Relaxed structures from a DFT study of these cases:
- Ge in place of one Mo atom 1.1 Å below the Si-terminated tetragonal MoSi2(112) surface
- Ge in place of one Mo atom 3.1 Å below the Si-terminated tetragonal MoSi2(112) surface
- Ge in place of one Mo atom 5.0 Å below the Si-terminated tetragonal MoSi2(112) surface

They can include metastable forms, forms that only their symmetry keeps from distorting, and reference structures, such as a clean host or a free molecule. Many lattices were held, and may come from another functional. Learned potentials proposed many of the starting structures, and made any amorphous part.

A slab (1 Ge, 19 Mo and 48 Si atoms), relaxed in rev-vdW-DF2 with the first 20 atoms held:
68
Lattice="9.0932 0 0 -4.5466 9.0856 0 0 0 24" pbc="T T F"
Si 2.273 3.452 5.5
Si 6.82 3.452 5.5
Si -2.273 7.995 5.5
Si 2.273 7.995 5.5
Si 0 2.289 6.172
Si 4.546 2.289 6.172
Si 0 6.832 6.172
Si 4.546 6.832 6.172
Mo 2.273 1.168 6.82
Mo 6.82 1.168 6.82
Mo -2.273 5.711 6.82
Mo 2.273 5.711 6.82
Si 0 0.047 7.468
Si 4.546 0.047 7.468
Si 0 4.59 7.468
Si 4.546 4.59 7.468
Si 2.273 3.426 8.141
Si 6.82 3.426 8.141
Si -2.273 7.969 8.141
Si 2.273 7.969 8.141
Mo 0.004 2.293 8.805
Mo 4.543 2.293 8.801
Mo -0.002 6.837 8.8
Mo 4.55 6.839 8.799
Si 2.272 1.159 9.403
Si 6.82 1.165 9.402
Si -2.274 5.705 9.416
Si 2.275 5.711 9.4
Si -0.003 0.009 10.098
Si 4.551 0.004 10.093
Si -0.002 4.548 10.095
Si 4.549 4.549 10.095
Mo 2.269 3.428 10.768
Mo 6.817 3.42 10.757
Mo -2.273 7.954 10.775
Mo 2.276 7.972 10.753
Si -0.008 2.304 11.428
Si 4.553 2.289 11.406
Si 0.011 6.836 11.408
Si 4.549 6.841 11.418
Si 2.261 1.152 12.086
Si 6.826 1.17 12.1
Si -2.272 5.647 12.098
Si 2.283 5.695 12.073
Mo -0.001 0.014 12.722
Mo 4.545 0.011 12.711
Mo 4.534 4.546 12.709
Mo -0.001 4.571 12.729
Si 2.268 3.392 13.336
Si -2.243 8.002 13.272
Si 2.29 7.964 13.332
Si 6.818 3.484 13.375
Si 4.527 2.218 14.105
Si 0.046 6.828 14.1
Si 4.535 6.786 14.087
Si -0.047 2.335 14.175
Mo 2.291 5.647 14.624
Mo 2.266 1.089 14.654
Mo 6.804 1.141 14.65
Si -0.018 0.11 15.332
Si 4.391 4.495 15.28
Si 0.001 4.647 15.359
Si -0.077 9.041 15.352
Si -2.682 7.422 15.528
Si 1.993 3.288 15.812
Si 2.114 7.888 15.804
Si 6.389 3.327 15.932
Ge -1.71 5.411 16.935

A slab (1 Ge, 19 Mo and 48 Si atoms), relaxed in rev-vdW-DF2 with the first 20 atoms held:
68
Lattice="9.0932 0 0 -4.5466 9.0856 0 0 0 24" pbc="T T F"
Si 2.273 3.452 5.5
Si 6.82 3.452 5.5
Si -2.273 7.995 5.5
Si 2.273 7.995 5.5
Si 0 2.289 6.172
Si 4.546 2.289 6.172
Si 0 6.832 6.172
Si 4.546 6.832 6.172
Mo 2.273 1.168 6.82
Mo 6.82 1.168 6.82
Mo -2.273 5.711 6.82
Mo 2.273 5.711 6.82
Si 0 0.047 7.468
Si 4.546 0.047 7.468
Si 0 4.59 7.468
Si 4.546 4.59 7.468
Si 2.273 3.426 8.141
Si 6.82 3.426 8.141
Si -2.273 7.969 8.141
Si 2.273 7.969 8.141
Mo 0.005 2.293 8.797
Mo 4.541 2.293 8.802
Mo -0.003 6.838 8.795
Mo 4.549 6.838 8.796
Si 2.273 1.16 9.404
Si 6.817 1.164 9.401
Si -2.273 5.705 9.419
Si 2.274 5.709 9.401
Si -0.001 0.006 10.088
Si 4.55 0.01 10.097
Si 4.552 4.549 10.101
Si -0.004 4.55 10.1
Mo 6.818 3.419 10.749
Mo 2.274 7.969 10.749
Mo 2.274 3.428 10.769
Mo -2.275 7.955 10.768
Si -0.012 2.294 11.407
Si 4.552 2.302 11.438
Si 0.005 6.841 11.406
Si 4.55 6.837 11.413
Si 2.276 1.154 12.081
Si 6.816 1.161 12.079
Si -2.272 5.645 12.108
Si 2.276 5.688 12.084
Mo -0.002 0.017 12.696
Mo 4.535 0 12.715
Mo -0.002 4.558 12.718
Mo 4.562 4.562 12.725
Si 2.267 3.4 13.336
Si 2.303 7.934 13.323
Si -2.258 7.99 13.278
Si 6.813 3.451 13.37
Si 0 2.314 14.105
Si 0.007 6.814 14.066
Si 4.499 6.796 14.069
Si 4.597 2.329 14.244
Mo 2.259 1.11 14.626
Mo 6.817 1.066 14.615
Mo 2.282 5.621 14.645
Si -0.018 0.119 15.301
Si 4.456 0.042 15.353
Si 4.66 4.62 15.359
Si -0.067 4.689 15.353
Si -2.721 7.588 15.579
Si 2.61 3.286 15.787
Si 1.913 7.826 15.78
Si 7.408 2.973 16.052
Ge -2.365 5.292 16.792

A slab (1 Ge, 19 Mo and 48 Si atoms), relaxed in rev-vdW-DF2 with the first 20 atoms held:
68
Lattice="9.0932 0 0 -4.5466 9.0856 0 0 0 24" pbc="T T F"
Si 2.273 3.452 5.5
Si 6.82 3.452 5.5
Si -2.273 7.995 5.5
Si 2.273 7.995 5.5
Si 0 2.289 6.172
Si 4.546 2.289 6.172
Si 0 6.832 6.172
Si 4.546 6.832 6.172
Mo 2.273 1.168 6.82
Mo 6.82 1.168 6.82
Mo -2.273 5.711 6.82
Mo 2.273 5.711 6.82
Si 0 0.047 7.468
Si 4.546 0.047 7.468
Si 0 4.59 7.468
Si 4.546 4.59 7.468
Si 2.273 3.426 8.141
Si 6.82 3.426 8.141
Si -2.273 7.969 8.141
Si 2.273 7.969 8.141
Mo 0.005 2.293 8.804
Mo 4.544 2.293 8.799
Mo -0.002 6.838 8.794
Mo 4.548 6.837 8.797
Si 2.275 1.16 9.403
Si 6.82 1.165 9.404
Si -2.272 5.705 9.419
Si 2.272 5.708 9.402
Si 4.552 0.006 10.098
Si 9.088 0.007 10.098
Si 4.551 4.547 10.1
Si -0.004 4.55 10.095
Mo 2.281 3.428 10.768
Mo 6.819 3.42 10.761
Mo -2.271 7.956 10.769
Mo 2.271 7.969 10.753
Si -0.003 2.294 11.424
Si 4.551 2.292 11.415
Si -0.001 6.833 11.412
Si 4.545 6.833 11.392
Si 2.282 1.146 12.086
Si 6.823 1.158 12.098
Si -2.274 5.677 12.112
Si 2.264 5.695 12.077
Mo 0.009 0.004 12.725
Mo 4.546 0.016 12.718
Mo 0.013 4.555 12.704
Mo 4.542 4.569 12.74
Si 2.252 3.402 13.328
Si 6.824 3.493 13.336
Si 2.285 7.944 13.33
Si -2.3 7.994 13.296
Si 0.015 2.273 14.145
Si 4.585 2.265 14.09
Si -0.024 6.774 14.128
Si 4.523 6.786 14.059
Mo 2.287 1.119 14.645
Mo 6.837 1.077 14.639
Mo 2.241 5.637 14.625
Si -0.022 4.585 15.313
Si 0.038 0.042 15.367
Si 4.545 0.101 15.352
Si 4.741 4.651 15.38
Si -1.868 7.564 15.598
Si 6.958 3.343 15.745
Si 2.555 3.332 15.765
Si 2.128 7.866 15.802
Ge 5.023 6.849 16.66

A slab (1 Ge, 19 Mo and 48 Si atoms), relaxed in rev-vdW-DF2 with the first 20 atoms held:
68
Lattice="9.0932 0 0 -4.5466 9.0856 0 0 0 24" pbc="T T F"
Si 2.273 3.452 5.5
Si 6.82 3.452 5.5
Si -2.273 7.995 5.5
Si 2.273 7.995 5.5
Si 0 2.289 6.172
Si 4.546 2.289 6.172
Si 0 6.832 6.172
Si 4.546 6.832 6.172
Mo 2.273 1.168 6.82
Mo 6.82 1.168 6.82
Mo -2.273 5.711 6.82
Mo 2.273 5.711 6.82
Si 0 0.047 7.468
Si 4.546 0.047 7.468
Si 0 4.59 7.468
Si 4.546 4.59 7.468
Si 2.273 3.426 8.141
Si 6.82 3.426 8.141
Si -2.273 7.969 8.141
Si 2.273 7.969 8.141
Mo 0 2.287 8.834
Mo 4.547 2.286 8.825
Mo 4.547 6.817 8.812
Mo 0 6.851 8.864
Si 2.287 1.169 9.418
Si 6.806 1.169 9.418
Si -2.268 5.7 9.416
Si 2.268 5.699 9.415
Si 4.546 9.057 9.91
Si 4.547 0.014 10.125
Si 4.547 4.505 10.091
Si 0 4.562 10.12
Mo 2.275 3.418 10.788
Mo 6.821 3.417 10.789
Mo -2.318 7.983 10.812
Mo 2.318 7.983 10.81
Si 4.547 6.692 11.321
Si 0.003 2.384 11.426
Si 4.549 2.333 11.463
Si 0.001 6.84 11.485
Si 2.366 1.18 12.131
Si 6.734 1.179 12.132
Si -2.268 5.68 12.13
Si 2.27 5.68 12.129
Ge 4.554 9.029 12.419
Mo 4.549 0.026 12.73
Mo 0.001 4.53 12.747
Mo 4.55 4.58 12.744
Si 2.258 3.417 13.414
Si 6.839 3.418 13.413
Si -2.079 7.924 13.388
Si 2.085 7.924 13.385
Si 4.549 2.301 14.189
Si 0.004 6.896 14.429
Si 0.002 2.463 14.464
Si 4.547 6.694 14.473
Mo 2.317 1.143 14.668
Mo 6.782 1.144 14.67
Mo -2.267 5.686 14.673
Mo 2.267 5.682 14.67
Si 0.006 0.041 14.917
Si 4.551 0.058 15.394
Si 4.552 4.471 15.369
Si 0.005 4.627 15.412
Si -2.465 7.966 15.881
Si 2.498 7.963 15.872
Si 2.308 3.356 15.994
Si 6.804 3.358 15.992

A slab (1 Ge, 19 Mo and 48 Si atoms), relaxed in rev-vdW-DF2 with the first 20 atoms held:
68
Lattice="9.0932 0 0 -4.5466 9.0856 0 0 0 24" pbc="T T F"
Si 2.273 3.452 5.5
Si 6.82 3.452 5.5
Si -2.273 7.995 5.5
Si 2.273 7.995 5.5
Si 0 2.289 6.172
Si 4.546 2.289 6.172
Si 0 6.832 6.172
Si 4.546 6.832 6.172
Mo 2.273 1.168 6.82
Mo 6.82 1.168 6.82
Mo -2.273 5.711 6.82
Mo 2.273 5.711 6.82
Si 0 0.047 7.468
Si 4.546 0.047 7.468
Si 0 4.59 7.468
Si 4.546 4.59 7.468
Si 2.273 3.426 8.141
Si 6.82 3.426 8.141
Si -2.273 7.969 8.141
Si 2.273 7.969 8.141
Mo 0 2.291 8.815
Mo 4.547 2.298 8.798
Mo 0 6.84 8.829
Mo 4.547 6.831 8.782
Si 2.277 1.156 9.395
Si 6.816 1.156 9.394
Si -2.279 5.701 9.403
Si 2.279 5.701 9.403
Si 4.547 0.024 10.103
Si 0 4.55 10.113
Si 4.547 4.555 10.097
Si 4.547 9.077 10.136
Mo 2.28 3.414 10.765
Mo 6.813 3.413 10.764
Mo -2.27 7.963 10.755
Mo 2.27 7.964 10.754
Si -0.001 2.339 11.423
Si 4.546 2.312 11.426
Si 4.547 6.863 11.368
Si -0.001 6.835 11.456
Si 2.285 1.133 12.059
Si 6.808 1.131 12.057
Si -2.271 5.684 12.082
Si 2.269 5.685 12.081
Mo 4.547 0.041 12.709
Mo 0 4.537 12.725
Mo 4.547 4.612 12.716
Ge 0 0.125 13.349
Si 6.848 3.402 13.348
Si -2.066 7.915 13.307
Si 2.065 7.914 13.307
Si 2.247 3.402 13.351
Si 4.546 2.274 14.162
Si 4.545 6.702 14.241
Si 0 6.901 14.437
Si 0.001 2.465 14.486
Mo 2.265 1.131 14.63
Mo 6.828 1.13 14.632
Mo -2.28 5.658 14.648
Mo 2.279 5.657 14.645
Si 4.547 4.502 15.31
Si 4.546 0.059 15.383
Si 0.002 4.633 15.39
Si -2.807 7.91 15.702
Si 2.799 7.908 15.703
Si 2.375 3.345 15.905
Si 6.727 3.343 15.899
Si -0.002 0.48 16.239

A slab (1 Ge, 19 Mo and 48 Si atoms), relaxed in rev-vdW-DF2 with the first 20 atoms held:
68
Lattice="9.0932 0 0 -4.5466 9.0856 0 0 0 24" pbc="T T F"
Si 2.273 3.452 5.5
Si 6.82 3.452 5.5
Si -2.273 7.995 5.5
Si 2.273 7.995 5.5
Si 0 2.289 6.172
Si 4.546 2.289 6.172
Si 0 6.832 6.172
Si 4.546 6.832 6.172
Mo 2.273 1.168 6.82
Mo 6.82 1.168 6.82
Mo -2.273 5.711 6.82
Mo 2.273 5.711 6.82
Si 0 0.047 7.468
Si 4.546 0.047 7.468
Si 0 4.59 7.468
Si 4.546 4.59 7.468
Si 2.273 3.426 8.141
Si 6.82 3.426 8.141
Si -2.273 7.969 8.141
Si 2.273 7.969 8.141
Mo -0.002 2.282 8.831
Mo 4.548 2.281 8.831
Mo -0.006 6.84 8.815
Mo 4.553 6.84 8.814
Si 2.274 5.677 9.337
Si 2.272 1.187 9.405
Si 6.819 1.238 9.365
Si -2.273 5.701 9.422
Si 0.097 0.016 10.097
Si 4.448 0.016 10.097
Si 0.003 4.565 10.11
Si 4.541 4.564 10.109
Mo 6.817 3.416 10.783
Mo 2.274 3.458 10.759
Mo -2.274 7.974 10.768
Ge 2.27 8.073 10.975
Si 0.002 2.31 11.467
Si 4.544 2.31 11.469
Si -0.098 6.841 11.461
Si 4.64 6.841 11.46
Si 2.272 1.148 12.095
Si -2.274 5.676 12.114
Si 6.819 1.273 12.245
Si 2.272 5.638 12.182
Mo 4.575 0.014 12.716
Mo 9.064 0.014 12.715
Mo -0.001 4.58 12.716
Mo 4.544 4.582 12.717
Si 2.274 3.404 13.362
Si 6.818 3.46 13.412
Si -2.274 7.949 13.362
Si 2.27 7.996 13.617
Si -0.001 2.331 14.283
Si 4.543 2.331 14.289
Si -0.005 6.863 14.294
Si 4.551 6.863 14.293
Mo 2.27 1.118 14.626
Mo 6.818 1.169 14.709
Mo -2.276 5.681 14.668
Mo 2.269 5.672 14.671
Si -0.004 4.573 15.343
Si 4.53 4.57 15.343
Si -0.012 0.023 15.36
Si 4.568 0.022 15.362
Si 2.226 3.352 15.88
Si 6.78 3.388 15.947
Si -2.248 7.916 15.897
Si 2.316 7.902 16.102
